Relaxed structures from a DFT study of these cases:
- an O vacancy with added H near the interface of amorphous Al2O3 on β-Ga2O3(-201)
- an O vacancy near the interface of amorphous Al2O3 on β-Ga2O3(-201)

They can include metastable forms and reference structures, such as a clean host or a free molecule. Learned potentials proposed many of the starting structures, and made any amorphous part.

A periodic cell (Al48Ga60HO162, charge +1), relaxed in r2SCAN:
271
Lattice="10.5862 0 0 0.3246 10.5813 0 0 0 25.3893" pbc="T T T"
Al 0.463 9.938 0.017
Ga 5.979 8.679 0.123
Ga 3.689 6.662 0.202
Ga 9.882 2.262 0.337
Ga 7.83 0.142 0.408
Ga 1.692 4.248 0.42
O 3.38 4.862 0.823
O 5.454 6.946 0.799
O 0.985 2.689 1.085
O 6.22 4.023 1.145
O 0.396 5.521 1.082
O 7.603 9.083 1.057
O 4.769 9.949 1.101
O 9.591 0.47 1.182
O 3.882 1.915 1.223
O 8.392 6.139 1.171
O 6.657 1.426 1.273
O 2.618 7.685 1.281
O 10.488 8.49 1.316
O 1.848 10.43 1.3
O 8.836 3.384 1.431
Ga 6.468 5.881 2.016
Ga 4.346 3.763 2.065
Ga 3.218 9.275 2.142
Ga 2.081 1.608 2.201
Ga 1.046 7.178 2.231
Ga 8.7 8.017 2.177
Ga 5.076 0.794 2.397
Ga 7.282 2.897 2.465
Ga 9.396 4.946 2.481
Ga 10.85 10.112 2.616
O 4.95 5.303 3.133
O 2.777 3.204 3.173
O 7.136 7.357 3.177
O 3.313 0.388 3.266
O 5.508 2.543 3.304
O 9.895 6.72 3.272
O 7.671 4.639 3.354
O 2.073 6.035 3.439
O 4.289 8.193 3.422
O 1.507 8.831 3.386
O 0.641 1.077 3.483
O 9.279 9.431 3.482
O 6.447 10.267 3.527
O 8.325 1.767 3.617
O 10.525 3.936 3.595
Ga 3.792 6.494 3.941
Ga 5.99 8.535 4.001
Ga 7.801 0.096 4.126
Ga 10.019 2.262 4.143
Ga 1.671 4.355 4.071
Ga 3.143 0.569 5.098
Ga 5.358 2.728 5.14
Ga 9.742 6.908 5.134
Ga 7.559 4.778 5.195
Ga 1.426 8.951 5.213
O 4.847 1.035 5.636
O 7.063 3.092 5.74
O 9.247 5.241 5.745
O 3.089 9.473 5.737
O 0.832 7.316 5.753
O 2.052 1.763 5.947
O 4.207 3.885 5.931
O 1.485 4.513 5.942
O 6.397 5.968 5.937
O 3.664 6.634 5.862
O 5.886 8.741 5.904
O 10.86 10.211 5.927
O 7.687 0.204 6.003
O 9.859 2.399 5.999
O 8.608 8.084 6.031
Ga 5.889 0.018 6.795
Ga 4.082 8.348 6.908
Ga 9.366 9.627 6.887
Ga 0.527 1.178 6.985
Ga 8.108 2.055 7.01
Ga 2.679 3.28 6.98
Ga 10.286 4.167 6.986
Ga 4.841 5.394 6.956
Ga 1.888 6.248 6.956
Ga 7.037 7.454 6.959
O 6.527 1.448 7.945
O 2.514 7.806 7.938
O 4.739 9.916 7.937
O 9.303 0.754 7.979
O 0.914 2.914 7.994
O 8.732 3.58 8.017
O 3.1 5.036 7.99
O 0.339 5.686 8.004
O 5.256 7.126 7.983
O 1.554 0.073 8.197
O 3.732 2.188 8.184
O 5.897 4.323 8.206
O 8.07 6.434 8.231
O 10.242 8.563 8.216
O 7.127 9.163 8.21
H 6.127 9.269 8.34
Ga 3.244 0.516 8.769
Ga 5.408 2.647 8.788
Ga 7.576 4.763 8.822
Ga 9.769 6.869 8.799
Ga 1.376 8.977 8.776
Ga 9.195 0.904 9.847
Ga 0.788 3.037 9.862
Ga 2.978 5.139 9.865
Ga 5.17 7.219 9.869
Ga 7.392 9.312 10.12
O 0.31 1.339 10.382
O 2.497 3.45 10.389
O 4.676 5.555 10.435
O 9.1 9.787 10.414
O 6.861 7.612 10.483
O 3.128 0.628 10.62
O 8.028 2.093 10.611
O 5.295 2.755 10.649
O 10.212 4.233 10.622
O 4.02 8.44 10.604
O 1.272 9.084 10.631
O 6.182 10.562 10.647
O 7.473 4.869 10.685
O 1.831 6.337 10.654
O 9.679 6.988 10.662
Ga 1.353 0.275 11.629
Ga 6.476 1.531 11.674
Ga 3.53 2.403 11.666
Ga 8.671 3.631 11.651
Ga 5.698 4.511 11.725
Ga 0.266 5.754 11.681
Ga 2.471 7.862 11.659
Ga 10.119 8.714 11.696
Ga 4.63 9.98 11.661
Ga 7.898 6.587 11.763
O 1.979 1.804 12.624
O 8.518 8.183 12.643
O 10.72 10.278 12.635
O 4.725 1.165 12.722
O 6.932 3.27 12.735
O 4.124 3.944 12.664
O 6.323 6.032 12.738
O 2.884 9.601 12.666
O 7.532 0.421 12.821
O 9.718 2.561 12.817
O 1.305 4.667 12.838
O 9.129 5.405 12.778
O 0.695 7.524 12.79
O 5.694 8.89 12.833
O 3.472 6.832 12.936
Ga 9.224 0.887 13.359
Ga 0.821 2.994 13.396
Ga 2.967 5.142 13.463
Ga 5.163 7.255 13.483
Ga 7.367 9.342 13.45
Al 2.795 9.724 14.444
Al 4.667 1.2 14.532
Al 6.89 3.367 14.543
Al 9.145 5.484 14.61
Al 0.571 7.631 14.615
O 4.456 10.136 14.936
O 6.302 1.742 14.991
O 1.299 0.244 15.139
O 8.551 3.861 15.066
O 0.197 5.96 15.113
O 9.085 0.971 15.188
O 0.738 2.912 15.218
O 5.669 4.516 15.209
O 2.173 8.226 15.163
O 2.884 5.042 15.267
O 8.014 6.671 15.309
O 5.334 7.362 15.323
O 7.267 9.482 15.273
O 3.525 2.302 15.356
O 9.987 8.747 15.396
Al 6.437 6.057 15.924
Al 1.855 1.71 16.014
Al 7.305 0.672 16.128
Al 4.066 3.888 16.104
Al 9.642 2.727 16.218
Al 5.56 9.044 16.18
Al 10.5 10.347 16.178
Al 8.462 8.288 16.439
Al 1.363 5.147 16.452
Al 2.345 8.303 16.975
O 5.641 0.128 17.059
O 0.11 1.37 17.122
O 7.97 2.256 17.057
O 10.477 4.168 17.184
O 8.725 10.196 17.242
O 1.504 6.775 17.342
O 6.75 8.073 17.345
O 3.952 9.044 17.263
O 2.65 4.162 17.431
O 6.937 5.235 17.394
O 2.606 1.03 17.549
O 1.041 9.453 17.45
O 5.096 3.504 17.665
O 9.311 7.18 17.703
Al 4.093 0.138 17.923
Al 6.976 3.393 18.094
Al 1.078 0.422 18.289
Al 8.214 5.928 18.368
Al 3.813 4.105 18.726
Al 0.328 7.407 18.691
Al 7.793 0.522 18.829
Al 10.218 4.088 18.919
O 8.465 4.238 18.99
Al 6.626 8.255 19.12
O 6.626 1.898 19.167
O 10.703 5.732 19.554
O 2.103 7.894 19.619
O 4.369 0.431 19.67
O 4.177 5.552 19.66
O 7.483 6.79 19.724
O 4.924 8.327 19.719
O 7.543 9.618 19.714
O 9.145 0.674 19.895
O 0.467 2.855 19.855
O 10.3 8.571 19.923
O 1.168 0.158 19.957
O 3.491 2.925 20.001
Al 3.607 7.164 20.116
Al 5.215 2.052 20.277
Al 1.942 3.053 20.816
Al 1.232 9.09 20.848
Al 4.411 9.7 20.799
Al 10.531 1.262 20.901
Al 9.058 9.59 20.867
O 5.818 3.709 20.965
Al 5.034 5.288 21.336
Al 0.331 5.808 21.301
Al 7.99 6.482 21.397
O 1.668 4.645 21.665
O 9.247 5.228 21.843
O 4.086 6.848 21.805
O 2.912 9.411 21.769
O 8.645 8.021 21.926
O 10.602 10.227 21.926
O 5.399 1.464 21.977
O 1.574 1.809 21.953
O 0.908 7.311 22
O 6.41 6.229 22.08
O 5.536 9.306 22.097
O 9.5 2.201 22.24
O 8.145 10.536 22.325
Al 6.16 0.058 22.746
Al 5.612 3.127 22.753
O 4.296 4.399 22.766
Al 5.484 7.628 22.826
Al 8.897 3.729 22.895
Al 9.264 0.638 23.208
Al 2.653 4.749 23.161
O 7.197 3.699 23.484
Al 3.102 9.395 23.555
Al 1.741 1.708 23.674
Al 0.976 7.359 23.731
Al 8.625 8.286 23.671
O 6.919 7.954 24
O 3.057 0.517 24.1
O 2.067 3.396 24.147
O 2.182 6.111 24.222
O 9.864 7.036 24.245
O 4.264 8.138 24.196
O 1.525 8.94 24.264
O 0.238 1.022 24.362
O 5.275 2.413 24.404
O 9.753 4.135 24.421
O 9.408 9.724 24.411
O 6.209 10.493 24.508
O 8.26 1.676 24.686
Al 4.491 0.969 25.131
Al 6.822 2.885 25.13
Al 9.58 5.654 25.299

A periodic cell (Al48Ga60HO162, charge +1), relaxed in HSE06:
271
Lattice="10.5862 0 0 0.3246 10.5813 0 0 0 25.3893" pbc="T T T"
Al 0.457 9.94 0.022
Ga 5.966 8.688 0.11
Ga 3.667 6.664 0.208
Ga 9.87 2.26 0.346
Ga 7.83 0.147 0.42
Ga 1.678 4.242 0.427
O 3.364 4.862 0.818
O 5.437 6.95 0.775
O 7.596 9.084 1.032
O 0.978 2.679 1.079
O 0.389 5.52 1.071
O 4.758 9.954 1.105
O 9.589 0.471 1.176
O 3.877 1.911 1.235
O 6.202 4.018 1.157
O 8.383 6.134 1.17
O 6.646 1.432 1.266
O 2.608 7.691 1.294
O 10.479 8.496 1.321
O 1.839 10.43 1.319
O 8.815 3.384 1.425
Ga 6.444 5.893 2.005
Ga 4.331 3.766 2.071
Ga 2.067 1.607 2.222
Ga 1.031 7.19 2.24
Ga 8.682 8.032 2.182
Ga 3.209 9.281 2.152
Ga 5.063 0.796 2.403
Ga 7.263 2.902 2.471
Ga 9.37 4.947 2.475
Ga 10.836 10.113 2.624
O 4.929 5.317 3.114
O 7.108 7.367 3.147
O 2.757 3.214 3.158
O 3.308 0.391 3.293
O 5.498 2.529 3.33
O 9.886 6.716 3.263
O 7.66 4.632 3.369
O 2.062 6.039 3.437
O 4.275 8.198 3.428
O 1.477 8.838 3.414
O 0.615 1.083 3.483
O 9.245 9.46 3.453
O 6.441 10.267 3.522
O 8.308 1.778 3.617
O 10.51 3.937 3.582
Ga 3.776 6.502 3.941
Ga 5.978 8.543 4
Ga 9.998 2.27 4.143
Ga 1.652 4.361 4.055
Ga 7.783 0.111 4.151
Ga 3.183 0.524 5.139
Ga 9.76 6.872 5.126
Ga 5.37 2.651 5.177
Ga 7.56 4.753 5.211
Ga 1.383 8.953 5.247
O 4.877 0.971 5.72
O 9.256 5.208 5.743
O 7.054 3.078 5.785
O 0.845 7.284 5.753
O 3.062 9.445 5.769
O 1.496 4.488 5.928
O 3.671 6.613 5.862
O 5.864 8.716 5.901
O 7.672 0.259 6.005
O 2.06 1.707 5.976
O 9.861 2.385 6.001
O 4.231 3.84 5.953
O 6.417 5.955 5.956
O 8.616 8.046 5.95
O 10.793 10.16 5.995
Ga 4.847 5.396 6.928
Ga 1.903 6.235 6.947
Ga 7.062 7.478 6.941
Ga 4.099 8.357 6.943
Ga 6.244 10.475 6.931
Ga 0.49 1.14 6.974
Ga 8.091 2.018 7.03
Ga 2.668 3.261 6.951
Ga 10.283 4.136 6.982
Ga 9.239 9.578 6.97
O 9.291 0.777 8.016
O 0.909 2.902 7.99
O 8.719 3.568 8.021
O 3.11 5.036 7.982
O 0.358 5.649 8.001
O 5.282 7.146 7.98
O 2.527 7.787 7.959
O 7.473 9.214 7.979
O 4.723 9.919 7.998
O 6.499 1.421 8.054
O 1.511 0.067 8.225
O 3.699 2.213 8.209
O 5.893 4.355 8.218
O 8.092 6.433 8.235
O 10.262 8.519 8.237
Ga 3.198 0.527 8.725
Ga 5.374 2.702 8.758
Ga 7.583 4.77 8.812
Ga 9.8 6.829 8.794
Ga 1.376 8.956 8.777
H 5.696 0.353 9.673
Ga 0.8 3.048 9.843
Ga 2.986 5.158 9.845
Ga 5.173 7.256 9.841
Ga 7.516 9.2 9.814
Ga 9.205 0.919 9.869
O 0.32 1.363 10.404
O 2.502 3.473 10.389
O 4.678 5.587 10.428
O 6.874 7.64 10.441
O 9.095 9.802 10.434
O 6.274 10.515 10.507
O 3.177 0.628 10.606
O 5.311 2.73 10.641
O 10.235 4.242 10.629
O 4.026 8.439 10.642
O 1.284 9.091 10.642
O 8.053 2.11 10.663
O 7.479 4.876 10.685
O 1.839 6.338 10.664
O 9.684 6.986 10.665
Ga 1.348 0.285 11.629
Ga 3.542 2.419 11.636
Ga 8.705 3.665 11.657
Ga 5.705 4.558 11.713
Ga 0.28 5.76 11.689
Ga 7.916 6.611 11.74
Ga 2.463 7.858 11.665
Ga 10.121 8.723 11.695
Ga 4.575 9.972 11.694
Ga 6.522 1.635 11.754
O 2.007 1.81 12.613
O 4.142 3.953 12.644
O 10.717 10.293 12.631
O 4.774 1.141 12.688
O 6.332 6.076 12.708
O 8.537 8.179 12.656
O 2.877 9.617 12.679
O 7.535 0.431 12.803
O 9.733 2.577 12.83
O 6.931 3.308 12.757
O 1.321 4.672 12.846
O 9.136 5.411 12.775
O 0.702 7.536 12.796
O 5.717 8.923 12.788
O 3.482 6.844 12.947
Ga 9.228 0.903 13.356
Ga 0.843 2.997 13.393
Ga 7.388 9.35 13.434
Ga 2.985 5.147 13.461
Ga 5.175 7.29 13.462
Al 4.678 1.203 14.522
Al 2.79 9.734 14.458
Al 6.899 3.389 14.571
Al 9.153 5.499 14.608
Al 0.57 7.644 14.623
O 4.459 10.144 14.912
O 6.307 1.755 14.973
O 1.299 0.256 15.14
O 8.563 3.88 15.065
O 0.202 5.974 15.113
O 9.084 0.976 15.182
O 0.748 2.912 15.214
O 5.675 4.538 15.216
O 2.168 8.241 15.171
O 3.538 2.305 15.35
O 2.891 5.04 15.262
O 8.024 6.682 15.311
O 5.357 7.389 15.298
O 7.271 9.498 15.258
O 9.988 8.76 15.405
Al 6.446 6.084 15.927
Al 1.859 1.716 16.013
Al 7.308 0.686 16.124
Al 4.069 3.896 16.111
Al 9.651 2.741 16.215
Al 5.568 9.06 16.171
Al 10.499 10.362 16.181
Al 8.465 8.299 16.442
Al 1.374 5.159 16.454
O 5.632 0.14 17.037
O 7.963 2.283 17.027
Al 2.337 8.32 16.985
O 0.106 1.381 17.118
O 10.495 4.174 17.183
O 3.951 9.058 17.245
O 8.714 10.216 17.242
O 1.499 6.789 17.342
O 6.75 8.084 17.337
O 2.668 4.183 17.428
O 6.935 5.255 17.392
O 1.04 9.475 17.448
O 2.603 1.039 17.544
O 5.1 3.52 17.668
O 9.308 7.192 17.708
Al 4.092 0.145 17.914
Al 6.978 3.404 18.085
Al 1.074 0.44 18.289
Al 8.212 5.94 18.367
Al 3.818 4.115 18.733
Al 0.326 7.409 18.7
Al 7.787 0.518 18.84
Al 10.219 4.099 18.915
O 8.467 4.247 18.967
Al 6.624 8.258 19.117
O 6.629 1.906 19.154
O 10.694 5.739 19.557
O 2.106 7.906 19.609
O 4.37 0.438 19.659
O 4.17 5.561 19.667
O 7.478 6.795 19.723
O 4.919 8.336 19.706
O 7.544 9.616 19.711
O 9.136 0.676 19.901
O 0.46 2.865 19.854
O 10.304 8.579 19.922
O 1.159 0.173 19.954
O 3.482 2.932 19.997
Al 3.604 7.174 20.12
Al 5.218 2.061 20.275
Al 1.933 3.059 20.818
Al 1.231 9.104 20.841
Al 4.411 9.708 20.791
Al 10.521 1.268 20.91
Al 9.06 9.592 20.874
O 5.805 3.713 20.965
Al 5.024 5.293 21.341
Al 0.317 5.809 21.308
Al 7.982 6.486 21.399
O 1.658 4.65 21.664
O 9.233 5.226 21.839
O 4.087 6.858 21.801
O 2.91 9.419 21.759
O 8.647 8.02 21.921
O 10.597 10.231 21.922
O 5.407 1.467 21.969
O 1.559 1.82 21.954
O 0.903 7.309 21.998
O 6.402 6.235 22.076
O 5.534 9.315 22.082
O 9.486 2.2 22.244
O 8.142 10.525 22.333
Al 6.155 0.06 22.749
Al 5.6 3.127 22.757
O 4.281 4.4 22.76
Al 5.478 7.641 22.821
Al 8.881 3.726 22.904
Al 9.258 0.638 23.216
Al 2.641 4.755 23.163
O 7.183 3.69 23.489
Al 3.097 9.405 23.55
Al 1.725 1.717 23.675
Al 0.97 7.366 23.729
Al 8.62 8.299 23.665
O 6.912 7.97 23.984
O 3.042 0.527 24.098
O 2.047 3.406 24.145
O 2.186 6.127 24.213
O 9.857 7.043 24.24
O 4.259 8.154 24.184
O 1.522 8.945 24.262
O 0.23 1.025 24.362
O 5.261 2.412 24.404
O 9.733 4.145 24.419
O 9.411 9.726 24.409
O 6.182 10.495 24.501
O 8.252 1.671 24.686
Al 4.477 0.97 25.137
Al 6.808 2.872 25.14
Al 9.574 5.661 25.298

A periodic cell (Al48Ga60HO162, charge -1), relaxed in HSE06:
271
Lattice="10.5862 0 0 0.3246 10.5813 0 0 0 25.3893" pbc="T T T"
Al 0.464 9.935 0.015
Ga 5.972 8.684 0.108
Ga 3.678 6.655 0.214
Ga 9.872 2.251 0.342
Ga 7.833 0.149 0.41
Ga 1.688 4.231 0.439
O 3.378 4.851 0.797
O 5.451 6.94 0.754
O 0.406 5.515 1.049
O 7.617 9.075 0.999
O 0.986 2.658 1.053
O 6.203 4.019 1.144
O 8.397 6.134 1.149
O 4.768 9.955 1.085
O 9.595 0.465 1.157
O 6.653 1.439 1.24
O 3.884 1.906 1.224
O 2.615 7.691 1.278
O 10.496 8.494 1.293
O 1.849 10.422 1.298
O 8.805 3.39 1.385
Ga 6.453 5.888 2.009
Ga 4.34 3.761 2.075
Ga 2.076 1.598 2.215
Ga 1.041 7.189 2.241
Ga 8.693 8.026 2.166
Ga 3.22 9.277 2.155
Ga 5.066 0.797 2.415
Ga 7.265 2.906 2.473
Ga 9.372 4.948 2.474
Ga 10.85 10.103 2.612
O 2.747 3.217 3.121
O 4.927 5.322 3.091
O 7.116 7.374 3.116
O 9.897 6.722 3.237
O 3.311 0.384 3.277
O 5.5 2.53 3.313
O 7.658 4.644 3.338
O 2.075 6.021 3.405
O 4.301 8.186 3.393
O 1.489 8.83 3.398
O 9.26 9.449 3.423
O 0.627 1.073 3.457
O 10.53 3.915 3.529
O 6.469 10.246 3.472
O 8.332 1.76 3.562
Ga 3.779 6.504 3.937
Ga 5.994 8.535 4.016
Ga 7.8 0.101 4.137
Ga 10.011 2.258 4.13
Ga 1.66 4.353 4.068
Ga 3.195 0.526 5.144
Ga 9.752 6.887 5.118
Ga 5.368 2.658 5.191
Ga 7.553 4.783 5.206
Ga 1.39 8.949 5.247
O 4.903 0.952 5.648
O 7.073 3.087 5.705
O 9.275 5.203 5.655
O 0.855 7.27 5.707
O 3.079 9.43 5.715
O 3.652 6.625 5.834
O 4.171 3.858 5.851
O 1.478 4.48 5.92
O 6.398 6.018 5.857
O 5.874 8.729 5.884
O 7.725 0.233 5.964
O 2.087 1.712 5.98
O 9.899 2.351 5.963
O 8.613 8.035 5.964
O 10.815 10.147 6.005
Ga 4.815 5.423 6.84
Ga 10.309 4.15 6.941
Ga 6.254 10.471 6.931
Ga 0.517 1.138 6.989
Ga 8.112 2.027 7.001
Ga 2.71 3.258 6.997
Ga 1.867 6.246 6.97
Ga 7.051 7.464 6.981
Ga 4.091 8.388 6.954
Ga 9.233 9.58 6.99
O 6.522 1.411 7.884
O 8.774 3.603 7.883
O 2.504 7.807 7.926
O 4.702 9.929 7.949
O 9.32 0.778 8.017
O 0.939 2.901 7.988
O 3.05 5.044 7.968
O 0.316 5.678 7.975
O 5.263 7.184 7.956
O 7.463 9.214 7.986
O 5.769 4.449 8.071
O 1.566 0.078 8.222
O 3.807 2.242 8.224
O 8.033 6.345 8.234
O 10.259 8.503 8.225
Ga 3.27 0.57 8.756
Ga 5.551 2.73 8.807
Ga 7.494 4.62 8.817
Ga 9.717 6.823 8.787
Ga 1.368 8.979 8.767
H 7.094 3.096 9.378
Ga 0.794 3.044 9.845
Ga 2.997 5.139 9.841
Ga 5.186 7.238 9.826
Ga 7.349 9.36 9.846
Ga 9.225 0.881 9.879
O 0.335 1.352 10.399
O 2.484 3.475 10.412
O 4.682 5.579 10.433
O 6.857 7.693 10.431
O 9.045 9.78 10.408
O 3.131 0.627 10.625
O 10.219 4.221 10.645
O 4.023 8.421 10.627
O 1.264 9.084 10.63
O 6.203 10.567 10.626
O 5.244 2.755 10.727
O 7.492 4.944 10.748
O 1.846 6.322 10.674
O 9.68 6.981 10.661
O 8.142 2.003 10.83
Ga 1.366 0.279 11.623
Ga 2.464 7.866 11.648
Ga 4.649 9.978 11.617
Ga 6.471 1.521 11.677
Ga 3.542 2.418 11.669
Ga 8.672 3.665 11.69
Ga 5.704 4.525 11.732
Ga 0.263 5.756 11.677
Ga 7.884 6.62 11.716
Ga 10.087 8.723 11.662
O 1.992 1.811 12.64
O 10.693 10.301 12.607
O 4.728 1.15 12.743
O 4.122 3.971 12.695
O 6.312 6.072 12.741
O 8.524 8.167 12.664
O 2.873 9.609 12.668
O 6.928 3.299 12.773
O 9.141 5.419 12.802
O 0.684 7.543 12.787
O 7.49 0.438 12.9
O 9.722 2.611 12.898
O 1.296 4.688 12.872
O 5.67 8.915 12.855
O 3.448 6.86 12.972
Ga 9.201 0.918 13.323
Ga 0.84 3.004 13.402
Ga 7.362 9.333 13.421
Ga 2.963 5.162 13.464
Ga 5.149 7.275 13.474
Al 2.795 9.728 14.432
Al 4.672 1.2 14.533
Al 6.886 3.378 14.556
Al 9.15 5.488 14.61
Al 0.562 7.64 14.593
O 6.293 1.761 15.033
O 4.444 10.147 14.964
O 8.54 3.876 15.112
O 0.196 5.978 15.133
O 1.299 0.236 15.15
O 9.089 0.98 15.183
O 0.755 2.908 15.235
O 5.667 4.524 15.235
O 2.161 8.237 15.161
O 2.88 5.043 15.276
O 8.024 6.67 15.334
O 5.341 7.37 15.325
O 7.267 9.475 15.268
O 3.533 2.3 15.378
O 9.99 8.751 15.4
Al 6.439 6.067 15.923
Al 1.863 1.703 16.011
Al 7.322 0.66 16.105
Al 4.063 3.895 16.109
Al 9.652 2.72 16.211
Al 5.569 9.045 16.172
Al 10.505 10.353 16.16
Al 8.463 8.292 16.425
Al 1.371 5.156 16.45
Al 2.34 8.31 16.959
O 5.648 0.111 17.074
O 0.112 1.363 17.124
O 7.986 2.236 17.091
O 10.495 4.168 17.19
O 8.728 10.195 17.232
O 6.757 8.072 17.346
O 3.948 9.036 17.268
O 2.665 4.186 17.444
O 6.925 5.248 17.402
O 1.513 6.784 17.355
O 2.604 1.02 17.549
O 1.037 9.448 17.454
O 5.099 3.513 17.681
O 9.314 7.192 17.71
Al 4.093 0.128 17.913
Al 6.979 3.402 18.088
Al 1.075 0.415 18.28
Al 8.204 5.95 18.358
Al 3.821 4.119 18.734
Al 0.33 7.422 18.686
Al 7.798 0.55 18.799
Al 10.218 4.11 18.915
O 8.467 4.262 18.977
Al 6.636 8.278 19.111
O 6.626 1.918 19.174
O 10.705 5.748 19.557
O 2.111 7.909 19.632
O 4.364 0.444 19.662
O 4.177 5.565 19.671
O 7.483 6.81 19.722
O 4.931 8.344 19.712
O 7.553 9.64 19.697
O 9.142 0.689 19.882
O 0.458 2.88 19.863
O 10.307 8.586 19.919
O 1.163 0.176 19.951
O 3.483 2.943 20.008
Al 3.615 7.181 20.117
Al 5.213 2.066 20.275
Al 1.933 3.069 20.82
Al 1.233 9.107 20.841
Al 4.414 9.714 20.791
Al 10.523 1.276 20.896
Al 9.06 9.612 20.855
O 5.807 3.719 20.974
Al 5.029 5.299 21.344
Al 0.323 5.819 21.303
Al 7.988 6.497 21.392
O 1.663 4.659 21.668
O 9.236 5.236 21.831
O 4.097 6.866 21.799
O 2.917 9.429 21.762
O 8.649 8.032 21.916
O 10.6 10.242 21.909
O 5.403 1.473 21.969
O 1.567 1.826 21.953
O 0.902 7.317 21.999
O 6.41 6.24 22.072
O 5.546 9.322 22.075
O 9.491 2.208 22.231
O 8.146 10.545 22.314
Al 6.163 0.069 22.74
Al 5.606 3.132 22.761
O 4.288 4.41 22.767
Al 5.487 7.65 22.817
Al 8.886 3.731 22.895
Al 9.264 0.643 23.208
Al 2.647 4.759 23.168
O 7.191 3.693 23.488
Al 3.108 9.411 23.551
Al 1.735 1.719 23.675
Al 0.98 7.369 23.729
Al 8.629 8.295 23.663
O 6.92 7.97 23.974
O 3.055 0.533 24.093
O 2.054 3.408 24.141
O 2.202 6.138 24.201
O 9.866 7.039 24.23
O 4.272 8.165 24.174
O 0.237 1.022 24.346
O 1.53 8.95 24.25
O 5.274 2.411 24.4
O 9.749 4.151 24.394
O 9.422 9.724 24.387
O 6.198 10.496 24.489
O 8.264 1.665 24.665
Al 4.494 0.964 25.142
Al 6.82 2.871 25.148
Al 9.588 5.654 25.29
